Relaxed structures: Cmcm Nb2B3(010) on Pmn21 Cu2HgSiS4(110)

6 cells of Nb2B3(010) on 1 of Cu2HgSiS4(110), with [001] along [001]; the film is strained by +0.3% and +0.0% in the plane and +0.1% along its normal. The learned potential PET-MAD placed the film on the substrate, for up to three pairs of terminations. DFT then relaxed up to 6 Å on each side of the interface, with the rest of the substrate held and the rest of the film rigid, and the same atoms of each slab alone.

The interface (72 B, 20 Cu, 10 Hg, 48 Nb, 40 S and 10 Si atoms), relaxed in r2SCAN+rVV10:
200
Lattice="6.249 0 0 0 9.9333 0 0 0 56" pbc="T T F"
S 2.653 6.354 6.713
Hg 0.293 6.778 7.229
S 5.318 8.932 7.209
Cu 3.236 8.271 7.705
S 2.356 3.084 7.825
Si 3.094 4.982 8.307
S 5.25 4.908 8.405
Cu 0.268 3.074 8.505
S 2.049 9.687 8.912
Si 6.173 9.505 9.079
S 5.309 1.482 9.451
Cu 3.021 1.746 9.521
S 2.293 5.674 10.203
Cu 0.012 5.895 10.221
S 5.701 8.095 10.641
Hg 3.151 8.056 10.66
Hg 0.061 2.349 11.672
S 2.575 2.302 11.681
Cu 3.132 4.486 11.976
S 5.402 4.717 12.045
Cu 0.008 8.818 12.725
S 2.277 8.924 12.941
Si 3.1 0.942 13.251
S 5.23 0.814 13.401
S 2.106 5.47 13.768
Si 6.225 5.343 13.918
S 5.402 7.294 14.227
Cu 3.132 7.399 14.444
S 2.277 1.568 15.124
Cu 0.008 1.798 15.192
S 5.702 3.997 15.507
Hg 3.166 3.953 15.56
Hg 0.042 8.116 16.508
S 2.578 8.071 16.561
Cu 3.132 0.337 16.875
S 5.402 0.568 16.944
Cu 0.008 4.669 17.624
S 2.277 4.775 17.84
Si 3.1 6.726 18.149
S 5.23 6.598 18.3
S 2.106 1.321 18.667
Si 6.225 1.194 18.817
S 5.402 3.145 19.126
Cu 3.132 3.25 19.343
S 2.277 7.352 20.023
Cu 0.008 7.583 20.091
S 5.702 9.782 20.406
Hg 3.166 9.737 20.458
Hg 0.042 3.967 21.407
S 2.578 3.922 21.46
Cu 3.132 6.121 21.774
S 5.402 6.352 21.843
Cu 0.008 0.52 22.523
S 2.277 0.626 22.739
Si 3.1 2.577 23.048
S 5.23 2.449 23.199
S 2.106 7.106 23.566
Si 6.225 6.978 23.716
S 5.402 8.929 24.025
Cu 3.132 9.034 24.241
S 2.277 3.203 24.922
Cu 0.008 3.434 24.99
S 5.73 5.658 25.388
Hg 3.155 5.624 25.48
Hg 6.168 9.905 26.32
S 2.478 9.551 26.393
Cu 3.056 1.739 26.53
S 5.219 2.332 26.703
Cu 0.072 6.168 27.674
S 1.915 3.159 27.842
S 2.344 6.403 27.978
S 5.272 8.156 28.003
Si 3.142 8.373 28.058
Si 6.217 2.903 28.521
S 5.827 4.729 29.606
S 5.97 1.216 29.814
Hg 2.993 2.988 29.989
Cu 5.95 8.874 30.043
S 2.796 9.139 30.139
Cu 2.784 5.843 30.185
Nb 1.224 1.121 31.789
Nb 4.314 1.122 31.756
Nb 1.118 4.48 31.811
Nb 4.418 4.476 31.824
Nb 1.283 7.801 31.835
Nb 4.277 7.811 31.828
B 2.777 6.108 32.54
B 2.759 2.796 32.639
B 5.893 2.781 32.596
B 5.897 6.169 32.585
B 5.899 9.414 32.552
B 2.773 9.456 32.718
B 1.206 2.805 33.477
B 4.326 2.799 33.47
B 1.218 6.104 33.471
B 4.329 6.121 33.48
B 1.197 9.435 33.495
B 4.35 9.428 33.495
Nb 5.894 1.154 34.417
Nb 2.77 4.468 34.424
Nb 5.896 4.461 34.416
Nb 2.769 7.757 34.434
Nb 5.903 7.777 34.425
Nb 2.776 1.157 34.46
B 1.207 2.802 35.322
B 4.335 2.803 35.324
B 1.211 6.115 35.321
B 4.332 6.119 35.323
B 1.205 9.43 35.328
B 4.339 9.426 35.328
B 2.771 2.816 36.216
B 5.895 2.804 36.21
B 2.772 6.112 36.218
B 5.896 6.117 36.212
B 2.773 9.42 36.216
B 5.895 9.43 36.216
Nb 1.21 1.149 37.112
Nb 4.334 1.149 37.112
Nb 1.21 4.46 37.112
Nb 4.334 4.46 37.112
Nb 1.21 7.771 37.112
Nb 4.334 7.771 37.112
B 2.772 2.805 38.023
B 5.896 2.805 38.023
B 2.772 6.116 38.023
B 5.896 6.116 38.023
B 2.772 9.427 38.023
B 5.896 9.427 38.023
B 1.21 2.805 38.987
B 4.334 2.805 38.987
B 1.21 6.116 38.987
B 4.334 6.116 38.987
B 1.21 9.427 38.987
B 4.334 9.427 38.987
Nb 2.772 1.149 39.714
Nb 5.896 1.149 39.714
Nb 2.772 4.46 39.714
Nb 5.896 4.46 39.714
Nb 2.772 7.771 39.714
Nb 5.896 7.771 39.714
Nb 1.21 2.805 41.565
Nb 4.334 2.805 41.565
Nb 1.21 6.116 41.565
Nb 4.334 6.116 41.565
Nb 1.21 9.427 41.565
Nb 4.334 9.427 41.565
B 2.772 1.149 42.293
B 5.896 1.149 42.293
B 2.772 4.46 42.293
B 5.896 4.46 42.293
B 2.772 7.771 42.293
B 5.896 7.771 42.293
B 1.21 1.149 43.257
B 4.334 1.149 43.257
B 1.21 4.46 43.257
B 4.334 4.46 43.257
B 1.21 7.771 43.257
B 4.334 7.771 43.257
Nb 2.772 2.805 44.167
Nb 5.896 2.805 44.167
Nb 2.772 6.116 44.167
Nb 5.896 6.116 44.167
Nb 2.772 9.427 44.167
Nb 5.896 9.427 44.167
B 1.209 1.148 45.042
B 4.333 1.148 45.042
B 1.209 4.459 45.042
B 4.333 4.459 45.042
B 1.209 7.77 45.042
B 4.333 7.77 45.042
B 2.771 1.147 45.938
B 5.895 1.147 45.938
B 2.771 4.458 45.938
B 5.895 4.458 45.938
B 2.771 7.769 45.938
B 5.895 7.769 45.938
Nb 1.209 2.803 46.819
Nb 4.333 2.803 46.819
Nb 1.209 6.114 46.819
Nb 4.333 6.114 46.819
Nb 1.209 9.425 46.819
Nb 4.333 9.425 46.819
B 2.772 1.147 47.735
B 5.897 1.147 47.735
B 2.772 4.458 47.735
B 5.897 4.458 47.735
B 2.772 7.769 47.735
B 5.897 7.769 47.735
B 1.211 1.145 48.675
B 4.335 1.145 48.675
B 1.211 4.456 48.675
B 4.335 4.456 48.675
B 1.211 7.767 48.675
B 4.335 7.767 48.675
Nb 2.773 2.803 49.371
Nb 5.897 2.803 49.371
Nb 2.773 6.114 49.371
Nb 5.897 6.114 49.371
Nb 2.773 9.426 49.371
Nb 5.897 9.426 49.371

The strained slab of Cmcm Nb2B3(010) alone (72 B and 48 Nb atoms), relaxed in r2SCAN+rVV10:
120
Lattice="6.249 0 0 0 9.9333 0 0 0 30.72" pbc="T T F"
Nb 1.195 1.138 6.586
Nb 4.32 1.138 6.586
Nb 1.195 4.449 6.586
Nb 4.32 4.449 6.586
Nb 1.196 7.76 6.586
Nb 4.32 7.76 6.586
B 2.758 2.793 7.285
B 5.882 2.793 7.285
B 2.758 6.104 7.285
B 5.882 6.105 7.285
B 2.758 9.416 7.285
B 5.882 9.416 7.285
B 1.195 2.794 8.191
B 4.32 2.794 8.191
B 1.195 6.105 8.191
B 4.32 6.105 8.191
B 1.195 9.416 8.191
B 4.32 9.416 8.191
Nb 2.758 1.138 9.149
Nb 5.882 1.138 9.149
Nb 2.758 4.449 9.149
Nb 5.882 4.449 9.149
Nb 2.758 7.76 9.149
Nb 5.882 7.76 9.149
B 1.195 2.793 10.042
B 4.32 2.793 10.042
B 1.195 6.105 10.042
B 4.32 6.105 10.042
B 1.195 9.416 10.042
B 4.32 9.416 10.042
B 2.758 2.793 10.931
B 5.882 2.793 10.931
B 2.758 6.105 10.931
B 5.882 6.105 10.931
B 2.758 9.416 10.931
B 5.882 9.416 10.931
Nb 1.195 1.138 11.833
Nb 4.32 1.138 11.833
Nb 1.195 4.449 11.833
Nb 4.32 4.449 11.833
Nb 1.195 7.76 11.833
Nb 4.32 7.76 11.833
B 2.758 2.794 12.744
B 5.882 2.794 12.744
B 2.758 6.105 12.744
B 5.882 6.105 12.744
B 2.758 9.416 12.744
B 5.882 9.416 12.744
B 1.195 2.794 13.707
B 4.32 2.794 13.707
B 1.195 6.105 13.707
B 4.32 6.105 13.707
B 1.195 9.416 13.707
B 4.32 9.416 13.707
Nb 2.758 1.138 14.435
Nb 5.882 1.138 14.435
Nb 2.758 4.449 14.435
Nb 5.882 4.449 14.435
Nb 2.758 7.76 14.435
Nb 5.882 7.76 14.435
Nb 1.195 2.794 16.286
Nb 4.32 2.794 16.286
Nb 1.195 6.105 16.286
Nb 4.32 6.105 16.286
Nb 1.195 9.416 16.286
Nb 4.32 9.416 16.286
B 2.758 1.138 17.014
B 5.882 1.138 17.014
B 2.758 4.449 17.014
B 5.882 4.449 17.014
B 2.758 7.76 17.014
B 5.882 7.76 17.014
B 1.195 1.138 17.977
B 4.32 1.138 17.977
B 1.195 4.449 17.977
B 4.32 4.449 17.977
B 1.195 7.76 17.977
B 4.32 7.76 17.977
Nb 2.758 2.794 18.888
Nb 5.882 2.794 18.888
Nb 2.758 6.105 18.888
Nb 5.882 6.105 18.888
Nb 2.758 9.416 18.888
Nb 5.882 9.416 18.888
B 1.195 1.137 19.762
B 4.319 1.137 19.762
B 1.195 4.448 19.762
B 4.319 4.448 19.762
B 1.195 7.759 19.762
B 4.319 7.759 19.762
B 2.757 1.136 20.658
B 5.881 1.136 20.658
B 2.757 4.447 20.658
B 5.881 4.447 20.658
B 2.757 7.758 20.658
B 5.881 7.758 20.658
Nb 1.195 2.792 21.539
Nb 4.319 2.792 21.539
Nb 1.195 6.103 21.539
Nb 4.319 6.103 21.539
Nb 1.195 9.414 21.539
Nb 4.319 9.414 21.539
B 2.758 1.136 22.455
B 5.883 1.136 22.455
B 2.758 4.447 22.455
B 5.883 4.447 22.455
B 2.758 7.758 22.455
B 5.883 7.758 22.455
B 1.197 1.134 23.395
B 4.321 1.134 23.395
B 1.197 4.445 23.395
B 4.321 4.445 23.395
B 1.197 7.756 23.395
B 4.321 7.756 23.395
Nb 2.759 2.792 24.092
Nb 5.883 2.792 24.092
Nb 2.759 6.103 24.092
Nb 5.883 6.103 24.092
Nb 2.759 9.415 24.092
Nb 5.883 9.415 24.092
